Relaxed structures: Fm-3m KF(100) on Cmcm MgTi2O5(001)

5 cells of KF(100) on 4 of MgTi2O5(001), with [011] along [100]; the film is strained by +4.0% and +0.0% in the plane and −0.5% along its normal. The learned potential PET-MAD placed the film on the substrate, for up to three pairs of terminations. DFT then relaxed up to 6 Å on each side of the interface, with the rest of the substrate held and the rest of the film rigid, and the same atoms of each slab alone.

The interface (35 F, 35 K, 16 Mg, 80 O and 32 Ti atoms), relaxed in r2SCAN+rVV10:
198
Lattice="3.7316 0 0 0 19.4103 0 0 0 50.4" pbc="T T F"
O 1.867 2.626 6.917
O 0.001 7.479 6.917
O 1.867 12.331 6.917
O 0.001 17.184 6.917
Mg 3.731 2.023 7.042
Mg 1.865 6.875 7.042
Mg 3.731 11.728 7.042
Mg 1.865 16.58 7.042
O 3.73 0.435 8.133
O 1.864 5.288 8.133
O 3.73 10.14 8.133
O 1.864 14.993 8.133
Ti 1.865 3.538 8.611
Ti 3.731 8.39 8.611
Ti 1.865 13.243 8.611
Ti 3.731 18.095 8.611
O 3.73 3.073 8.768
O 1.864 7.925 8.768
O 3.73 12.778 8.768
O 1.864 17.631 8.768
O 1.865 1.778 9.944
O 3.731 6.631 9.944
O 1.865 11.483 9.944
O 3.731 16.336 9.944
Ti 0.002 1.262 10.011
Ti 1.868 6.115 10.011
Ti 0.002 10.968 10.011
Ti 1.868 15.82 10.011
O 1.866 4.399 10.456
O 0.001 9.252 10.456
O 1.866 14.105 10.456
O 0.001 18.957 10.456
O 0 2.116 11.816
Mg 1.866 2.945 11.816
O 1.866 6.968 11.816
Mg 0 7.798 11.816
O 0 11.821 11.816
Mg 1.866 12.65 11.816
O 1.866 16.674 11.816
Mg 0 17.503 11.816
O 1.866 4.396 13.176
O 0 9.249 13.176
O 1.866 14.102 13.176
O 0 18.954 13.176
Ti 0 1.293 13.642
Ti 1.866 6.145 13.642
Ti 0 10.998 13.642
Ti 1.866 15.85 13.642
O 1.866 1.808 13.686
O 0 6.661 13.686
O 1.866 11.513 13.686
O 0 16.366 13.686
O 0 3.044 14.931
O 1.866 7.897 14.931
O 0 12.749 14.931
O 1.866 17.602 14.931
Ti 1.866 3.56 14.975
Ti 0 8.412 14.975
Ti 1.866 13.265 14.975
Ti 0 18.117 14.975
O 0 0.456 15.441
O 1.866 5.309 15.441
O 0 10.161 15.441
O 1.866 15.014 15.441
Mg 0 1.907 16.8
O 1.866 2.737 16.8
Mg 1.866 6.76 16.8
O 0 7.589 16.8
Mg 0 11.613 16.8
O 1.866 12.442 16.8
Mg 1.866 16.465 16.8
O 0 17.294 16.8
O 0 0.456 18.16
O 1.866 5.309 18.16
O 0 10.161 18.16
O 1.866 15.014 18.16
Ti 1.866 3.56 18.626
Ti 0 8.412 18.626
Ti 1.866 13.265 18.626
Ti 0 18.117 18.626
O 0 3.044 18.67
O 1.866 7.897 18.67
O 0 12.749 18.67
O 1.866 17.602 18.67
O 1.866 1.808 19.915
O 0 6.661 19.915
O 1.866 11.513 19.915
O 0 16.366 19.915
Ti 0 1.293 19.959
Ti 1.866 6.145 19.959
Ti 0 10.998 19.959
Ti 1.866 15.85 19.959
O 1.866 4.396 20.425
O 0 9.249 20.425
O 1.866 14.102 20.425
O 0 18.954 20.425
Mg 1.866 12.593 21.722
O 0 2.107 21.795
Mg 1.866 2.946 21.77
O 1.866 6.952 21.78
Mg 0.001 7.779 21.76
O 0 11.8 21.779
O 1.867 16.674 21.832
Mg 0.001 17.514 21.799
O 1.866 14.158 23.034
O 1.866 4.403 23.133
O 0.002 9.234 23.115
O 0.002 18.974 23.196
Ti 1.867 6.168 23.645
O 0.001 6.628 23.635
O 1.866 11.486 23.623
Ti 0 1.358 23.661
O 1.866 1.809 23.665
Ti 0 10.946 23.69
Ti 1.868 15.946 23.73
O 0.002 16.411 23.731
Ti 1.865 13.301 24.613
O 3.73 3.118 24.832
O 1.868 7.93 24.787
Ti 1.864 3.587 24.862
Ti 0.003 8.359 24.862
O 0 12.786 24.878
Ti 0.004 18.204 24.938
O 1.869 17.661 24.971
O 0.003 0.528 25.422
O 1.864 5.311 25.398
O 0.002 10.085 25.393
O 1.868 14.934 25.355
F 0.005 7.686 26.762
F 1.862 3.137 26.871
F 0.009 17.967 27.019
K 3.725 5.131 27.189
K 1.872 0.624 27.253
K 1.877 9.493 27.435
K 1.88 16.225 27.572
K 1.885 12.841 27.854
F 0.016 14.591 28.034
F 0.015 11.103 28.077
F 1.909 1.086 30.123
K 0.049 3.04 30.224
F 1.917 4.981 30.178
K 0.043 7.008 30.296
F 1.906 8.788 30.342
K 0.036 18.512 30.288
K 0.034 14.682 30.444
F 1.9 16.747 30.355
K 0.036 10.839 30.451
F 1.899 12.781 30.48
K 1.908 1.112 32.97
F 0.043 3.053 32.97
K 1.908 4.994 32.97
F 0.043 6.935 32.97
K 1.908 8.876 32.97
F 0.043 10.817 32.97
K 1.908 12.758 32.97
F 0.043 14.699 32.97
K 1.908 16.64 32.97
F 0.043 18.581 32.97
F 1.908 1.112 35.594
K 0.043 3.053 35.594
F 1.908 4.994 35.594
K 0.043 6.935 35.594
F 1.908 8.876 35.594
K 0.043 10.817 35.594
F 1.908 12.758 35.594
K 0.043 14.699 35.594
F 1.908 16.64 35.594
K 0.043 18.581 35.594
K 1.908 1.112 38.219
F 0.043 3.053 38.219
K 1.908 4.994 38.219
F 0.043 6.935 38.219
K 1.908 8.876 38.219
F 0.043 10.817 38.219
K 1.908 12.758 38.219
F 0.043 14.699 38.219
K 1.908 16.64 38.219
F 0.043 18.581 38.219
K 0.052 3.06 40.846
K 0.052 6.942 40.846
K 0.052 10.825 40.846
K 0.052 14.707 40.846
K 0.052 18.589 40.846
F 1.908 1.114 40.859
F 1.908 4.996 40.859
F 1.908 8.878 40.859
F 1.908 12.76 40.859
F 1.908 16.642 40.859
K 1.909 1.111 43.473
F 0.042 3.051 43.452
K 1.909 4.994 43.473
F 0.042 6.933 43.452
K 1.909 8.876 43.473
F 0.042 10.815 43.452
K 1.909 12.758 43.473
F 0.042 14.697 43.452
K 1.909 16.64 43.473
F 0.042 18.579 43.452

The strained slab of Fm-3m KF(100) alone (35 F and 35 K atoms), relaxed in r2SCAN+rVV10:
70
Lattice="3.7316 0 0 0 19.4103 0 0 0 28.8" pbc="T T F"
K 1.919 1.116 6.522
F 0.053 3.057 6.54
K 1.919 4.998 6.522
F 0.053 6.939 6.54
K 1.919 8.88 6.522
F 0.053 10.821 6.54
K 1.919 12.762 6.522
F 0.053 14.703 6.54
K 1.919 16.644 6.522
F 0.053 18.585 6.54
F 1.919 1.117 9.142
F 1.919 4.998 9.142
F 1.919 8.881 9.142
F 1.919 12.763 9.142
F 1.919 16.645 9.142
K 0.053 3.057 9.152
K 0.053 6.939 9.152
K 0.053 10.821 9.152
K 0.053 14.703 9.152
K 0.053 18.585 9.152
K 1.919 1.116 11.776
F 0.054 3.057 11.776
K 1.919 4.998 11.776
F 0.054 6.939 11.776
K 1.919 8.88 11.776
F 0.054 10.821 11.776
K 1.919 12.762 11.776
F 0.054 14.703 11.776
K 1.919 16.644 11.776
F 0.054 18.585 11.776
F 1.919 1.116 14.4
K 0.054 3.057 14.4
F 1.919 4.998 14.4
K 0.054 6.939 14.4
F 1.919 8.88 14.4
K 0.054 10.821 14.4
F 1.919 12.762 14.4
K 0.054 14.703 14.4
F 1.919 16.644 14.4
K 0.054 18.585 14.4
K 1.919 1.116 17.024
F 0.054 3.057 17.024
K 1.919 4.998 17.024
F 0.054 6.939 17.024
K 1.919 8.88 17.024
F 0.054 10.821 17.024
K 1.919 12.762 17.024
F 0.054 14.703 17.024
K 1.919 16.644 17.024
F 0.054 18.585 17.024
F 1.919 1.119 19.664
K 0.064 3.065 19.652
F 1.919 5.001 19.664
K 0.064 6.947 19.652
F 1.919 8.883 19.664
K 0.064 10.829 19.652
F 1.919 12.765 19.664
K 0.064 14.711 19.652
F 1.919 16.647 19.664
K 0.064 18.593 19.652
K 1.92 1.116 22.278
F 0.053 3.055 22.258
K 1.92 4.998 22.278
F 0.053 6.937 22.258
K 1.92 8.88 22.278
F 0.053 10.819 22.258
K 1.92 12.762 22.278
F 0.053 14.701 22.258
K 1.92 16.644 22.278
F 0.053 18.583 22.258

The interface (35 F, 35 K, 16 Mg, 80 O and 32 Ti atoms), relaxed in r2SCAN+rVV10:
198
Lattice="3.7316 0 0 0 19.4103 0 0 0 50.4" pbc="T T F"
O 1.865 4.427 6.894
O 3.731 9.279 6.894
O 1.865 14.132 6.894
O 3.731 18.984 6.894
O 1.866 1.772 7.374
O 0 6.624 7.374
O 1.866 11.477 7.374
O 0 16.329 7.374
Ti 3.73 1.22 7.544
Ti 1.864 6.073 7.544
Ti 3.73 10.925 7.544
Ti 1.864 15.778 7.544
O 0 3.031 8.634
Ti 1.864 3.481 8.557
O 1.866 7.883 8.634
Ti 3.73 8.333 8.557
O 0 12.736 8.634
Ti 1.864 13.186 8.557
O 1.866 17.588 8.634
Ti 3.73 18.038 8.557
O 3.73 0.427 9.182
O 1.865 5.279 9.182
O 3.73 10.132 9.182
O 1.865 14.984 9.182
Mg 3.731 1.929 10.54
O 1.866 2.743 10.488
Mg 1.865 6.782 10.54
O 0 7.596 10.488
Mg 3.731 11.634 10.54
O 1.866 12.448 10.488
Mg 1.865 16.487 10.54
O 0 17.301 10.488
O 0 0.456 11.864
O 1.866 5.309 11.864
O 0 10.161 11.864
O 1.866 15.014 11.864
Ti 1.866 3.56 12.33
Ti 0 8.412 12.33
Ti 1.866 13.265 12.33
Ti 0 18.117 12.33
O 0 3.044 12.374
O 1.866 7.897 12.374
O 0 12.749 12.374
O 1.866 17.602 12.374
O 1.866 1.808 13.619
O 0 6.661 13.619
O 1.866 11.513 13.619
O 0 16.366 13.619
Ti 0 1.293 13.663
Ti 1.866 6.145 13.663
Ti 0 10.998 13.663
Ti 1.866 15.85 13.663
O 1.866 4.396 14.129
O 0 9.249 14.129
O 1.866 14.102 14.129
O 0 18.954 14.129
O 0 2.116 15.489
Mg 1.866 2.945 15.489
O 1.866 6.968 15.489
Mg 0 7.798 15.489
O 0 11.821 15.489
Mg 1.866 12.65 15.489
O 1.866 16.674 15.489
Mg 0 17.503 15.489
O 1.866 4.396 16.849
O 0 9.249 16.849
O 1.866 14.102 16.849
O 0 18.954 16.849
Ti 0 1.293 17.315
Ti 1.866 6.145 17.315
Ti 0 10.998 17.315
Ti 1.866 15.85 17.315
O 1.866 1.808 17.359
O 0 6.661 17.359
O 1.866 11.513 17.359
O 0 16.366 17.359
O 0 3.044 18.604
Ti 1.866 3.56 18.648
O 1.866 7.897 18.604
Ti 0 8.412 18.648
O 0 12.749 18.604
Ti 1.866 13.265 18.648
O 1.866 17.602 18.604
Ti 0 18.117 18.648
O 0 0.456 19.114
O 1.866 5.309 19.114
O 0 10.161 19.114
O 1.866 15.014 19.114
Mg 3.705 1.892 20.52
O 1.838 2.737 20.485
Mg 1.871 6.755 20.475
O 0.006 7.596 20.467
Mg 3.728 11.606 20.47
O 1.861 12.441 20.471
Mg 1.891 16.468 20.488
O 0.028 17.322 20.496
O 1.867 5.296 21.815
O 3.711 10.151 21.814
O 1.935 14.979 21.816
O 3.678 0.447 21.916
Ti 1.823 3.584 22.302
O 1.878 7.93 22.319
Ti 0.008 8.425 22.266
O 3.726 12.772 22.325
Ti 1.867 13.251 22.272
Ti 0.037 18.134 22.312
O 3.677 3.053 22.387
O 1.917 17.629 22.363
O 0.026 6.686 23.513
O 1.839 11.511 23.503
O 0.101 16.321 23.488
O 1.765 1.812 23.627
Ti 1.89 6.204 23.639
Ti 3.706 11.027 23.625
Ti 1.969 15.836 23.611
Ti 3.651 1.323 23.763
O 1.835 4.458 24.119
O 0.009 9.294 24.142
O 1.884 14.107 24.178
O 0.025 18.964 24.29
O 1.92 7.084 25.325
Mg 0.061 7.784 25.329
O 3.674 11.875 25.323
Mg 1.803 12.542 25.338
O 2.032 16.684 25.302
Mg 0.178 17.243 25.306
Mg 1.654 3.033 25.391
O 3.543 2.205 25.461
K 2.893 19.329 26.909
F 1.427 4.144 27.06
F 0.148 8.242 27.326
F 1.713 12.688 27.374
K 2.203 15.236 27.414
F 0.275 17.054 27.356
K 3.514 10.793 27.56
K 2.041 6.491 27.713
F 1.232 1.139 28.076
K 3.248 2.841 28.051
F 2.734 10.746 30.2
K 0.931 12.85 30.161
F 2.741 14.746 30.158
K 0.808 16.795 30.177
F 2.692 6.859 30.314
K 0.827 8.819 30.275
K 0.859 0.972 30.46
F 2.688 3.187 30.49
K 0.835 4.947 30.466
F 2.705 18.561 30.467
F 0.846 1.112 32.978
K 2.712 3.053 32.978
F 0.846 4.994 32.978
K 2.712 6.935 32.978
F 0.846 8.876 32.978
K 2.712 10.817 32.978
F 0.846 12.758 32.978
K 2.712 14.699 32.978
F 0.846 16.64 32.978
K 2.712 18.581 32.978
K 0.846 1.112 35.602
F 2.712 3.053 35.602
K 0.846 4.994 35.602
F 2.712 6.935 35.602
K 0.846 8.876 35.602
F 2.712 10.817 35.602
K 0.846 12.758 35.602
F 2.712 14.699 35.602
K 0.846 16.64 35.602
F 2.712 18.581 35.602
F 0.846 1.112 38.227
K 2.712 3.053 38.227
F 0.846 4.994 38.227
K 2.712 6.935 38.227
F 0.846 8.876 38.227
K 2.712 10.817 38.227
F 0.846 12.758 38.227
K 2.712 14.699 38.227
F 0.846 16.64 38.227
K 2.712 18.581 38.227
K 0.856 1.12 40.854
F 2.712 3.055 40.867
K 0.856 5.002 40.854
F 2.712 6.938 40.867
K 0.856 8.884 40.854
F 2.712 10.82 40.867
K 0.856 12.766 40.854
F 2.712 14.702 40.867
K 0.856 16.648 40.854
F 2.712 18.584 40.867
F 0.846 1.11 43.46
K 2.712 3.053 43.481
F 0.846 4.992 43.46
K 2.712 6.935 43.481
F 0.846 8.874 43.46
K 2.712 10.817 43.481
F 0.846 12.756 43.46
K 2.712 14.699 43.481
F 0.846 16.638 43.46
K 2.712 18.581 43.481
